Relaxed structures from a DFT study of these cases:
- WF6 adsorbed on a full inhibitor layer of butanethiol (bound by BuSH → C4H9S* + ½ H2; 5.6 per nm²) on bare TiN(100)
- the reaction WF6 → WF5* + F* at a full inhibitor layer of butanethiol (bound by BuSH → C4H9S* + ½ H2; 5.6 per nm²) on bare TiN(100)
- the reaction [C4H9S]* + WF6 → F* + [C4H9S]WF5 at a full inhibitor layer of butanethiol (bound by BuSH → C4H9S* + ½ H2; 5.6 per nm²) on bare TiN(100)
- WF6 adsorbed on a full inhibitor layer of butanethiol (bound by BuSH → C4H9S* + ½ H2; 5.6 per nm²), less one molecule per cell, on bare TiN(100)
- the reaction WF6 → WF6* (between the inhibitors) at a full inhibitor layer of butanethiol (bound by BuSH → C4H9S* + ½ H2; 5.6 per nm²), less one molecule per cell, on bare TiN(100)
- the reaction [C4H9S]* + WF6 → F* + [C4H9S]WF5 at a full inhibitor layer of butanethiol (bound by BuSH → C4H9S* + ½ H2; 5.6 per nm²), less one molecule per cell, on bare TiN(100)

They can include metastable forms and reference structures, such as a clean host or a free molecule. Learned potentials proposed many of the starting structures, and made any amorphous part.

A slab (C36F6H81N80S9Ti80W), relaxed in r2SCAN+rVV10 with the first 80 atoms held:
293
Lattice="13.3585 0 0 0 13.3585 0 0 0 30" pbc="T T F"
N 0 0 6
N 6.679 0 6
Ti 4.676 0.668 6
Ti 11.355 0.668 6
N 2.672 1.336 6
N 9.351 1.336 6
Ti 0.668 2.004 6
Ti 7.347 2.004 6
N 5.343 2.672 6
N 12.023 2.672 6
Ti 3.34 3.34 6
Ti 10.019 3.34 6
N 1.336 4.008 6
N 8.015 4.008 6
Ti 6.011 4.676 6
Ti 12.691 4.676 6
N 4.008 5.343 6
N 10.687 5.343 6
Ti 2.004 6.011 6
Ti 8.683 6.011 6
N 0 6.679 6
N 6.679 6.679 6
Ti 4.676 7.347 6
Ti 11.355 7.347 6
N 2.672 8.015 6
N 9.351 8.015 6
Ti 0.668 8.683 6
Ti 7.347 8.683 6
N 5.343 9.351 6
N 12.023 9.351 6
Ti 3.34 10.019 6
Ti 10.019 10.019 6
N 1.336 10.687 6
N 8.015 10.687 6
Ti 6.011 11.355 6
Ti 12.691 11.355 6
N 4.008 12.023 6
N 10.687 12.023 6
Ti 2.004 12.691 6
Ti 8.683 12.691 6
Ti 0 0 8.112
Ti 6.679 0 8.112
N 4.676 0.668 8.112
N 11.355 0.668 8.112
Ti 2.672 1.336 8.112
Ti 9.351 1.336 8.112
N 0.668 2.004 8.112
N 7.347 2.004 8.112
Ti 5.343 2.672 8.112
Ti 12.023 2.672 8.112
N 3.34 3.34 8.112
N 10.019 3.34 8.112
Ti 1.336 4.008 8.112
Ti 8.015 4.008 8.112
N 6.011 4.676 8.112
N 12.691 4.676 8.112
Ti 4.008 5.343 8.112
Ti 10.687 5.343 8.112
N 2.004 6.011 8.112
N 8.683 6.011 8.112
Ti 0 6.679 8.112
Ti 6.679 6.679 8.112
N 4.676 7.347 8.112
N 11.355 7.347 8.112
Ti 2.672 8.015 8.112
Ti 9.351 8.015 8.112
N 0.668 8.683 8.112
N 7.347 8.683 8.112
Ti 5.343 9.351 8.112
Ti 12.023 9.351 8.112
N 3.34 10.019 8.112
N 10.019 10.019 8.112
Ti 1.336 10.687 8.112
Ti 8.015 10.687 8.112
N 6.011 11.355 8.112
N 12.691 11.355 8.112
Ti 4.008 12.023 8.112
Ti 10.687 12.023 8.112
N 2.004 12.691 8.112
N 8.683 12.691 8.112
Ti 4.667 0.657 10.231
Ti 11.363 0.669 10.223
Ti 0.66 2.006 10.219
Ti 7.359 2.01 10.227
N 12.017 2.679 10.241
Ti 3.341 3.343 10.238
Ti 10.01 3.319 10.24
Ti 5.998 4.658 10.241
Ti 12.703 4.679 10.216
N 10.683 5.344 10.235
Ti 1.992 6.006 10.226
Ti 8.671 6.026 10.206
Ti 4.693 7.349 10.23
Ti 11.35 7.368 10.217
Ti 0.685 8.694 10.226
Ti 7.336 8.676 10.229
Ti 3.313 10.008 10.24
Ti 10.035 10.035 10.221
Ti 6.021 11.347 10.218
Ti 1.997 12.672 10.233
Ti 8.676 12.69 10.245
N 6.676 0.005 10.263
N 2.669 1.331 10.254
N 9.357 1.325 10.276
N 5.342 2.658 10.277
N 1.338 4.004 10.252
N 8.012 4.013 10.267
N 4 5.345 10.274
N 6.677 6.665 10.269
N 13.352 6.686 10.256
N 2.679 7.999 10.276
N 9.346 8.029 10.254
N 5.336 9.352 10.265
N 12.034 9.352 10.274
N 1.334 10.689 10.251
N 8.023 10.679 10.276
Ti 12.712 11.346 10.254
N 4.008 12.007 10.274
N 10.694 12.03 10.274
N 0.004 13.356 10.258
N 11.399 0.7 12.243
N 0.662 2.016 12.241
Ti 10.679 5.357 12.219
N 8.733 6.049 12.236
N 0.719 8.69 12.236
N 10.088 10.055 12.249
N 6.059 11.382 12.24
Ti 0.012 0.019 12.339
N 4.611 0.617 12.279
Ti 2.68 1.331 12.329
N 7.413 2.035 12.254
Ti 11.995 2.713 12.326
Ti 1.325 4 12.341
N 5.942 4.634 12.299
N 12.684 4.707 12.32
N 1.926 5.983 12.274
N 11.278 7.33 12.26
N 4.741 7.374 12.256
N 7.292 8.647 12.29
N 3.299 9.981 12.308
Ti 4.014 11.98 12.335
N 2.015 12.69 12.307
N 8.613 12.655 12.296
Ti 6.67 0.016 12.377
Ti 9.373 1.297 12.387
Ti 5.343 2.642 12.377
N 3.358 3.342 12.362
N 10.006 3.346 12.395
Ti 8.027 4.012 12.379
Ti 3.997 5.34 12.387
Ti 6.704 6.641 12.373
Ti 13.344 6.671 12.373
Ti 2.688 7.985 12.378
Ti 9.343 8.043 12.373
Ti 12.044 9.309 12.365
Ti 5.358 9.354 12.412
Ti 8.029 10.663 12.374
N 12.69 11.356 12.396
Ti 10.694 12.041 12.399
Ti 1.327 10.694 12.555
F 0.069 0.501 14.347
F 2.407 1.482 14.348
F 1.3 3.593 14.359
S 6.292 1.368 14.498
S 7.659 5.357 14.518
S 3.629 6.699 14.496
S 12.959 7.873 14.497
S 9.067 9.328 14.514
S 10.246 13.33 14.524
S 5.249 10.587 14.569
S 12.161 3.188 14.897
S 1.412 10.731 14.871
H 10.793 6.954 15.095
H 8.07 12.444 15.129
H 4.207 0.356 15.224
H 5.492 4.515 15.158
H 1.474 5.848 15.15
H 9.858 2.855 15.297
H 6.996 8.379 15.305
H 12.821 12.072 15.282
H 12.456 10.345 15.373
W 0.822 1.949 15.532
C 11.757 7.08 15.607
H 3.457 9.344 15.593
C 5.152 0.618 15.705
C 6.442 4.668 15.683
C 2.43 5.986 15.66
C 13.172 11.117 15.665
C 9.016 12.61 15.659
H 12.144 6.086 15.849
C 7.975 8.568 15.757
H 2.798 4.997 15.936
H 9.407 11.632 15.943
C 10.729 2.841 15.957
H 6.809 3.684 15.98
H 8.409 7.594 15.998
C 4.399 9.759 15.95
H 5.623 13.043 16.018
F 1.575 0.418 16.322
H 10.849 1.833 16.339
H 5.03 8.918 16.253
H 8.352 1.075 16.588
H 4.348 2.415 16.572
H 5.806 6.518 16.564
H 1.806 7.816 16.587
H 11.13 8.884 16.58
F 1.83 3.011 16.686
H 10.347 4.835 16.663
H 7.292 10.342 16.744
H 3.542 11.549 16.755
C 8.812 0.128 16.888
C 4.936 1.548 16.89
C 6.262 5.576 16.889
C 2.259 6.864 16.888
C 11.61 7.939 16.859
F 12.992 1.623 16.957
C 7.862 9.443 16.996
C 10.578 3.852 17.082
C 4.159 10.715 17.106
H 5.908 1.936 17.218
H 12.61 8.193 17.225
C 13.307 11.185 17.177
H 9.789 0.368 17.32
H 7.247 5.826 17.299
H 3.242 7.103 17.309
H 8.864 9.782 17.286
H 5.112 11.142 17.44
H 0.771 11.857 17.437
H 11.784 12.673 17.365
H 8.534 3.308 17.474
H 0.42 5.947 17.528
H 11.188 11.031 17.546
H 11.524 3.941 17.628
H 4.426 4.679 17.578
H 9.828 7.004 17.612
H 0.201 10.197 17.58
H 6.999 12.526 17.55
H 3.311 0.422 17.728
C 12.018 11.699 17.809
H 6.238 8.347 17.89
H 2.517 9.61 17.92
C 9.469 3.418 18.038
C 5.415 4.932 17.98
C 1.401 6.189 17.954
C 10.825 7.272 17.978
C 7.971 12.812 17.965
C 4.254 0.857 18.065
H 1.853 5.229 18.227
C 7.221 8.727 18.181
H 5.873 3.98 18.268
H 11.312 6.33 18.25
C 3.462 10.029 18.276
H 8.46 11.879 18.262
H 4.88 0.022 18.399
H 9.709 2.424 18.422
H 7.82 7.844 18.433
H 4.067 9.178 18.615
H 7.289 1.275 18.935
H 3.353 2.63 18.924
H 8.926 5.354 18.871
H 0.788 8.021 18.948
H 4.781 6.76 18.971
H 10.243 9.115 18.969
H 2.575 11.811 19.131
C 7.768 0.327 19.195
C 3.992 1.799 19.232
C 9.247 4.366 19.208
C 5.263 5.809 19.214
C 1.234 7.054 19.196
C 10.708 8.156 19.211
H 6.463 10.488 19.198
C 12.121 11.835 19.321
C 7.076 9.609 19.413
C 3.198 10.969 19.443
H 4.924 2.219 19.623
H 11.695 8.368 19.629
H 12.907 12.545 19.59
H 8.723 0.56 19.673
H 6.237 6.038 19.655
H 2.202 7.255 19.663
H 10.163 4.497 19.79
H 8.048 9.963 19.766
H 12.365 10.877 19.787
H 4.13 11.379 19.841
H 11.185 12.19 19.758
H 8.478 3.979 19.88
H 0.597 6.572 19.94
H 7.138 13.188 19.936
H 4.657 5.315 19.977
H 10.109 7.68 19.99
H 3.493 1.279 20.053
H 6.601 9.065 20.232
H 2.684 10.456 20.259

A slab (C36F6H81N80S9Ti80W, net moment 1.1 μB), relaxed in r2SCAN+rVV10 with the first 80 atoms held:
293
Lattice="13.3585 0 0 0 13.3585 0 0 0 30" pbc="T T F"
N 0 0 6
N 6.679 0 6
Ti 4.676 0.668 6
Ti 11.355 0.668 6
N 2.672 1.336 6
N 9.351 1.336 6
Ti 0.668 2.004 6
Ti 7.347 2.004 6
N 5.343 2.672 6
N 12.023 2.672 6
Ti 3.34 3.34 6
Ti 10.019 3.34 6
N 1.336 4.008 6
N 8.015 4.008 6
Ti 6.011 4.676 6
Ti 12.691 4.676 6
N 4.008 5.343 6
N 10.687 5.343 6
Ti 2.004 6.011 6
Ti 8.683 6.011 6
N 0 6.679 6
N 6.679 6.679 6
Ti 4.676 7.347 6
Ti 11.355 7.347 6
N 2.672 8.015 6
N 9.351 8.015 6
Ti 0.668 8.683 6
Ti 7.347 8.683 6
N 5.343 9.351 6
N 12.023 9.351 6
Ti 3.34 10.019 6
Ti 10.019 10.019 6
N 1.336 10.687 6
N 8.015 10.687 6
Ti 6.011 11.355 6
Ti 12.691 11.355 6
N 4.008 12.023 6
N 10.687 12.023 6
Ti 2.004 12.691 6
Ti 8.683 12.691 6
Ti 0 0 8.112
Ti 6.679 0 8.112
N 4.676 0.668 8.112
N 11.355 0.668 8.112
Ti 2.672 1.336 8.112
Ti 9.351 1.336 8.112
N 0.668 2.004 8.112
N 7.347 2.004 8.112
Ti 5.343 2.672 8.112
Ti 12.023 2.672 8.112
N 3.34 3.34 8.112
N 10.019 3.34 8.112
Ti 1.336 4.008 8.112
Ti 8.015 4.008 8.112
N 6.011 4.676 8.112
N 12.691 4.676 8.112
Ti 4.008 5.343 8.112
Ti 10.687 5.343 8.112
N 2.004 6.011 8.112
N 8.683 6.011 8.112
Ti 0 6.679 8.112
Ti 6.679 6.679 8.112
N 4.676 7.347 8.112
N 11.355 7.347 8.112
Ti 2.672 8.015 8.112
Ti 9.351 8.015 8.112
N 0.668 8.683 8.112
N 7.347 8.683 8.112
Ti 5.343 9.351 8.112
Ti 12.023 9.351 8.112
N 3.34 10.019 8.112
N 10.019 10.019 8.112
Ti 1.336 10.687 8.112
Ti 8.015 10.687 8.112
N 6.011 11.355 8.112
N 12.691 11.355 8.112
Ti 4.008 12.023 8.112
Ti 10.687 12.023 8.112
N 2.004 12.691 8.112
N 8.683 12.691 8.112
Ti 4.665 0.657 10.232
Ti 11.364 0.669 10.223
Ti 0.66 2.008 10.219
Ti 7.358 2.009 10.227
N 12.017 2.679 10.24
Ti 3.34 3.344 10.236
Ti 10.011 3.319 10.239
Ti 5.998 4.658 10.242
Ti 12.704 4.677 10.215
N 10.683 5.344 10.234
Ti 1.992 6.005 10.226
Ti 8.67 6.025 10.205
Ti 4.693 7.349 10.23
Ti 11.35 7.368 10.218
Ti 0.685 8.694 10.226
Ti 7.336 8.677 10.229
Ti 3.313 10.009 10.24
Ti 10.035 10.036 10.221
Ti 6.021 11.348 10.219
Ti 1.997 12.673 10.232
Ti 8.676 12.69 10.245
N 6.675 0.005 10.263
N 2.668 1.331 10.255
N 9.357 1.325 10.276
N 5.341 2.658 10.277
N 1.338 4.004 10.254
N 8.012 4.013 10.267
N 4.001 5.345 10.273
N 6.677 6.666 10.269
N 13.352 6.686 10.256
N 2.679 8 10.277
N 9.346 8.029 10.254
N 5.336 9.353 10.265
N 12.034 9.352 10.274
N 1.334 10.689 10.251
N 8.023 10.679 10.275
Ti 12.712 11.345 10.251
N 4.008 12.007 10.274
N 10.694 12.03 10.274
N 0.004 13.356 10.262
N 11.399 0.7 12.242
N 0.661 2.017 12.24
Ti 10.678 5.359 12.219
N 8.732 6.05 12.235
N 0.719 8.69 12.236
N 10.088 10.056 12.249
N 6.058 11.383 12.239
N 4.61 0.617 12.279
Ti 2.68 1.331 12.336
N 7.413 2.035 12.254
Ti 11.99 2.713 12.332
N 5.941 4.635 12.3
N 12.684 4.708 12.316
N 1.926 5.981 12.273
N 11.277 7.33 12.26
N 4.742 7.375 12.255
N 7.291 8.647 12.291
N 3.297 9.981 12.308
Ti 4.015 11.979 12.338
N 2.015 12.691 12.305
N 8.611 12.655 12.295
Ti 0.012 0.025 12.356
Ti 6.67 0.017 12.377
Ti 9.372 1.296 12.389
Ti 5.344 2.642 12.378
N 3.36 3.343 12.356
N 10.006 3.346 12.394
Ti 1.323 3.999 12.359
Ti 8.026 4.013 12.379
Ti 3.997 5.342 12.386
Ti 6.704 6.641 12.374
Ti 13.344 6.671 12.372
Ti 2.688 7.988 12.379
Ti 9.342 8.043 12.371
Ti 12.043 9.307 12.365
Ti 5.358 9.354 12.411
Ti 8.029 10.663 12.375
N 12.69 11.358 12.393
Ti 10.694 12.04 12.399
Ti 1.326 10.694 12.558
F 0.072 0.46 14.336
F 2.428 1.484 14.335
F 1.321 3.624 14.346
S 6.29 1.371 14.495
S 7.66 5.359 14.517
S 3.627 6.709 14.492
S 12.956 7.872 14.494
S 9.063 9.332 14.513
S 10.242 13.33 14.521
S 5.245 10.596 14.566
S 12.165 3.169 14.881
S 1.406 10.723 14.869
H 10.789 6.955 15.089
H 8.064 12.446 15.124
H 4.206 0.356 15.225
H 5.493 4.517 15.158
H 1.471 5.863 15.151
H 9.857 2.853 15.287
H 6.989 8.389 15.301
H 12.816 12.064 15.277
H 12.452 10.336 15.377
W 0.836 1.943 15.541
C 11.752 7.08 15.602
H 3.454 9.355 15.592
C 5.15 0.624 15.704
C 6.442 4.673 15.682
C 2.427 6.003 15.66
C 13.166 11.111 15.665
C 9.009 12.613 15.655
H 12.138 6.086 15.845
C 7.968 8.574 15.754
C 10.731 2.838 15.946
H 2.792 5.014 15.939
C 4.395 9.772 15.949
H 9.399 11.635 15.94
H 6.81 3.691 15.983
H 8.398 7.6 15.997
H 5.625 13.052 16.022
F 1.591 0.387 16.289
H 10.85 1.833 16.333
H 5.026 8.932 16.254
H 8.346 1.08 16.579
H 4.341 2.424 16.561
H 10.35 4.835 16.647
H 5.805 6.525 16.556
H 1.803 7.837 16.581
H 11.127 8.886 16.572
F 1.844 3.037 16.678
H 7.285 10.35 16.741
H 3.535 11.563 16.749
C 8.806 0.133 16.881
C 4.931 1.56 16.884
C 6.258 5.584 16.885
C 2.256 6.886 16.884
C 11.604 7.941 16.852
F 12.99 1.616 16.965
C 7.855 9.451 16.993
C 10.583 3.853 17.068
C 4.152 10.73 17.102
H 5.902 1.95 17.212
H 12.605 8.194 17.219
C 13.3 11.188 17.176
H 9.783 0.375 17.311
H 7.242 5.833 17.299
H 3.239 7.127 17.305
H 8.857 9.789 17.283
H 5.105 11.159 17.435
H 0.759 11.867 17.433
H 11.775 12.675 17.35
H 8.54 3.308 17.466
H 0.418 5.969 17.526
H 11.179 11.033 17.535
H 11.53 3.941 17.612
H 4.42 4.688 17.568
H 9.82 7.011 17.606
H 0.196 10.204 17.587
H 6.994 12.534 17.551
H 3.304 0.437 17.721
C 12.007 11.704 17.8
H 6.23 8.355 17.886
H 2.512 9.624 17.917
C 9.475 3.421 18.027
C 5.406 4.943 17.974
C 1.399 6.211 17.951
C 10.819 7.276 17.971
C 7.968 12.82 17.962
C 4.246 0.872 18.06
H 1.85 5.251 18.223
H 11.303 6.334 18.244
C 7.213 8.734 18.177
H 5.863 3.993 18.268
C 3.457 10.045 18.273
H 8.457 11.889 18.261
H 4.872 0.039 18.398
H 9.717 2.427 18.412
H 7.811 7.851 18.43
H 4.062 9.196 18.613
H 7.288 1.287 18.928
H 3.342 2.647 18.91
H 8.932 5.356 18.86
H 0.784 8.043 18.946
H 4.764 6.773 18.957
H 10.24 9.121 18.963
H 2.568 11.828 19.126
C 7.768 0.34 19.19
C 3.981 1.818 19.224
C 9.255 4.369 19.197
C 5.246 5.824 19.205
C 1.232 7.076 19.193
C 10.705 8.162 19.204
H 6.454 10.495 19.195
C 12.1 11.846 19.312
C 7.067 9.617 19.409
C 3.19 10.986 19.439
H 4.911 2.239 19.616
H 11.693 8.373 19.62
H 12.88 12.563 19.582
H 8.725 0.576 19.663
H 6.217 6.056 19.651
H 2.199 7.278 19.661
H 11.159 12.198 19.741
H 10.173 4.502 19.776
H 8.039 9.97 19.763
H 12.346 10.892 19.784
H 4.121 11.396 19.84
H 8.488 3.982 19.871
H 0.595 6.593 19.937
H 7.142 13.203 19.935
H 3.48 1.3 20.044
H 4.636 5.33 19.966
H 10.108 7.688 19.986
H 6.592 9.072 20.228
H 2.674 10.472 20.253

A slab (C32FH72N80S8Ti80), relaxed in r2SCAN+rVV10 with the first 80 atoms held:
273
Lattice="13.3585 0 0 0 13.3585 0 0 0 30" pbc="T T F"
N 0 0 6
N 6.679 0 6
Ti 4.676 0.668 6
Ti 11.355 0.668 6
N 2.672 1.336 6
N 9.351 1.336 6
Ti 0.668 2.004 6
Ti 7.347 2.004 6
N 5.343 2.672 6
N 12.023 2.672 6
Ti 3.34 3.34 6
Ti 10.019 3.34 6
N 1.336 4.008 6
N 8.015 4.008 6
Ti 6.011 4.676 6
Ti 12.691 4.676 6
N 4.008 5.343 6
N 10.687 5.343 6
Ti 2.004 6.011 6
Ti 8.683 6.011 6
N 0 6.679 6
N 6.679 6.679 6
Ti 4.676 7.347 6
Ti 11.355 7.347 6
N 2.672 8.015 6
N 9.351 8.015 6
Ti 0.668 8.683 6
Ti 7.347 8.683 6
N 5.343 9.351 6
N 12.023 9.351 6
Ti 3.34 10.019 6
Ti 10.019 10.019 6
N 1.336 10.687 6
N 8.015 10.687 6
Ti 6.011 11.355 6
Ti 12.691 11.355 6
N 4.008 12.023 6
N 10.687 12.023 6
Ti 2.004 12.691 6
Ti 8.683 12.691 6
Ti 0 0 8.112
Ti 6.679 0 8.112
N 4.676 0.668 8.112
N 11.355 0.668 8.112
Ti 2.672 1.336 8.112
Ti 9.351 1.336 8.112
N 0.668 2.004 8.112
N 7.347 2.004 8.112
Ti 5.343 2.672 8.112
Ti 12.023 2.672 8.112
N 3.34 3.34 8.112
N 10.019 3.34 8.112
Ti 1.336 4.008 8.112
Ti 8.015 4.008 8.112
N 6.011 4.676 8.112
N 12.691 4.676 8.112
Ti 4.008 5.343 8.112
Ti 10.687 5.343 8.112
N 2.004 6.011 8.112
N 8.683 6.011 8.112
Ti 0 6.679 8.112
Ti 6.679 6.679 8.112
N 4.676 7.347 8.112
N 11.355 7.347 8.112
Ti 2.672 8.015 8.112
Ti 9.351 8.015 8.112
N 0.668 8.683 8.112
N 7.347 8.683 8.112
Ti 5.343 9.351 8.112
Ti 12.023 9.351 8.112
N 3.34 10.019 8.112
N 10.019 10.019 8.112
Ti 1.336 10.687 8.112
Ti 8.015 10.687 8.112
N 6.011 11.355 8.112
N 12.691 11.355 8.112
Ti 4.008 12.023 8.112
Ti 10.687 12.023 8.112
N 2.004 12.691 8.112
N 8.683 12.691 8.112
N 6.687 0.008 10.244
Ti 4.684 0.686 10.228
Ti 11.378 0.682 10.233
N 2.672 1.343 10.249
Ti 0.644 1.995 10.231
Ti 7.352 2.044 10.236
Ti 10.026 3.31 10.246
Ti 3.368 3.356 10.234
N 1.337 4.003 10.249
Ti 6.01 4.639 10.226
Ti 12.676 4.671 10.224
N 10.678 5.338 10.24
Ti 1.987 6.019 10.221
Ti 8.673 5.991 10.228
N 6.672 6.672 10.241
Ti 4.666 7.352 10.22
Ti 11.342 7.359 10.217
Ti 0.678 8.693 10.226
Ti 7.343 8.694 10.206
Ti 3.325 10.012 10.229
Ti 10.03 10.018 10.22
Ti 6.011 11.34 10.207
Ti 12.677 11.356 10.239
Ti 2.021 12.678 10.219
Ti 8.698 12.684 10.225
N 9.355 1.325 10.275
N 5.346 2.667 10.262
N 12.023 2.676 10.258
N 8.021 4.008 10.277
N 4.004 5.351 10.274
N 13.345 6.685 10.26
N 2.67 8.008 10.268
N 9.339 8.011 10.257
N 12.027 9.348 10.269
N 5.331 9.355 10.254
N 1.329 10.694 10.267
N 8.023 10.68 10.256
N 4.018 12.02 10.266
N 10.688 12.031 10.269
N 0.013 13.348 10.278
Ti 2.693 1.344 12.247
Ti 1.314 4.025 12.243
Ti 10.665 5.337 12.229
Ti 6.676 6.689 12.222
N 7.273 8.664 12.246
N 6.073 11.375 12.24
N 8.622 12.642 12.246
Ti 6.681 13.356 12.228
N 4.682 0.646 12.337
N 11.425 0.679 12.264
N 6.004 4.689 12.333
N 12.68 4.714 12.323
N 1.925 5.993 12.272
N 11.274 7.324 12.268
N 4.719 7.389 12.261
N 0.722 8.715 12.262
N 3.278 9.992 12.291
N 10.069 10.046 12.285
Ti 8.03 10.636 12.341
N 12.624 11.325 12.29
N 2.083 12.713 12.254
Ti 9.38 1.316 12.37
N 0.695 1.993 12.36
N 7.374 1.992 12.353
N 10.029 3.322 12.364
N 3.327 3.359 12.362
Ti 4.002 5.357 12.391
N 8.674 6.027 12.357
Ti 13.334 6.702 12.366
Ti 2.684 7.974 12.362
Ti 9.346 8.037 12.367
Ti 12.031 9.327 12.361
Ti 5.322 9.394 12.367
Ti 1.336 10.714 12.38
Ti 4.034 11.995 12.367
Ti 10.661 12.04 12.385
Ti 0.028 13.326 12.387
Ti 5.335 2.677 12.497
Ti 12.077 2.664 12.507
Ti 8.015 3.996 12.565
F 8.019 4.06 14.364
S 10.068 0.05 14.52
S 3.6 6.578 14.534
S 12.966 7.986 14.514
S 8.869 9.221 14.534
S 4.937 10.782 14.525
S 0.891 12.098 14.519
H 7.769 12.646 14.684
H 2.874 2.42 14.751
S 12.424 2.754 14.845
H 6.721 8.145 14.781
H 3.624 0.806 14.922
S 5.283 2.57 14.864
H 1.476 5.497 14.887
H 12.018 11.323 15.002
H 10.037 2.873 15.096
H 10.749 4.48 15.147
H 10.799 7.072 15.056
H 2.765 9.894 15.085
C 3.659 1.848 15.272
C 7.612 8.243 15.42
C 8.585 12.826 15.4
C 10.867 3.449 15.505
C 2.388 5.614 15.489
H 2.824 4.622 15.643
H 8.023 7.238 15.567
C 11.737 7.211 15.609
C 3.698 10.05 15.639
C 12.934 11.441 15.593
H 8.814 11.854 15.845
H 12.118 6.224 15.887
H 4.074 9.063 15.921
H 13.244 10.442 15.907
H 7.906 1.425 15.971
H 12.42 13.349 16.442
C 8.158 0.474 16.455
H 11.073 9.026 16.53
H 1.267 2.158 16.628
H 1.589 7.235 16.647
H 6.708 9.812 16.568
H 3.037 11.868 16.581
H 6.101 13.227 16.608
H 1.777 0.496 16.733
C 3.4 1.896 16.773
C 2.044 6.254 16.825
C 11.501 8.068 16.844
C 7.223 8.863 16.754
C 12.681 12.343 16.79
C 3.448 10.896 16.877
C 10.809 3.416 17.022
H 0.205 5.164 17.026
H 5.458 7.652 16.988
H 9.005 0.67 17.123
C 1.977 1.494 17.133
H 3.61 2.908 17.138
H 8.665 3.284 17.114
H 9.273 4.917 17.15
H 10.663 11.672 17.101
H 4.115 1.236 17.274
H 12.467 8.292 17.313
H 8.131 9.102 17.32
H 1.538 10.016 17.321
C 6.965 13.351 17.273
H 10.983 2.387 17.36
H 11.619 4.021 17.449
H 2.966 6.427 17.394
H 9.618 7.186 17.385
H 4.4 11.098 17.382
H 0.246 12.438 17.371
C 9.459 3.908 17.534
C 1.096 5.37 17.628
C 6.339 7.932 17.577
C 11.579 11.797 17.691
H 7.183 12.358 17.685
H 1.568 4.396 17.792
H 6.881 6.997 17.768
C 2.491 10.193 17.835
C 10.583 7.4 17.859
H 6.4 1.953 17.996
H 11.859 10.796 18.039
H 11.004 6.43 18.146
H 2.892 9.201 18.077
C 6.631 0.963 18.398
H 11.038 0.347 18.564
C 1.731 1.518 18.635
H 5.364 9.488 18.733
H 0.212 6.952 18.822
H 9.936 9.226 18.839
H 0.713 1.203 18.876
C 5.914 8.558 18.898
H 1.842 11.966 18.9
C 11.31 12.697 18.888
H 5.771 0.629 18.982
H 1.872 2.522 19.044
C 0.697 5.983 18.963
H 7.477 1.069 19.082
C 9.377 3.903 19.054
C 10.366 8.255 19.1
C 2.252 10.977 19.116
H 2.424 0.854 19.16
H 9.539 2.896 19.45
H 8.401 4.243 19.405
H 10.138 4.555 19.493
H 0.004 5.338 19.507
H 5.269 7.888 19.471
H 6.784 8.795 19.516
H 10.496 12.314 19.507
H 12.198 12.783 19.519
H 1.571 6.143 19.599
H 11.313 8.445 19.614
H 3.185 11.123 19.667
H 9.692 7.769 19.808
H 1.55 10.463 19.777

A molecule (C4F5H9SW), relaxed in r2SCAN+rVV10:
20
C4F5H9SW
C -1.941 0.327 2.5
C -1.876 -0.191 1.07
C -0.743 0.457 0.279
C -0.691 -0.078 -1.144
S 0.627 0.707 -2.129
H -1.009 0.123 3.032
H -2.104 1.407 2.519
H -2.753 -0.143 3.055
H -2.828 -0.003 0.563
H -1.736 -1.276 1.074
H -0.876 1.543 0.259
H 0.212 0.265 0.775
H -1.614 0.142 -1.682
H -0.522 -1.154 -1.162
W 2.696 -0.211 -1.593
F 3.411 1.109 -2.656
F 2.998 0.874 -0.117
F 2.824 -1.344 -3.054
F 4.212 -1.119 -0.979
F 1.711 -1.438 -0.611
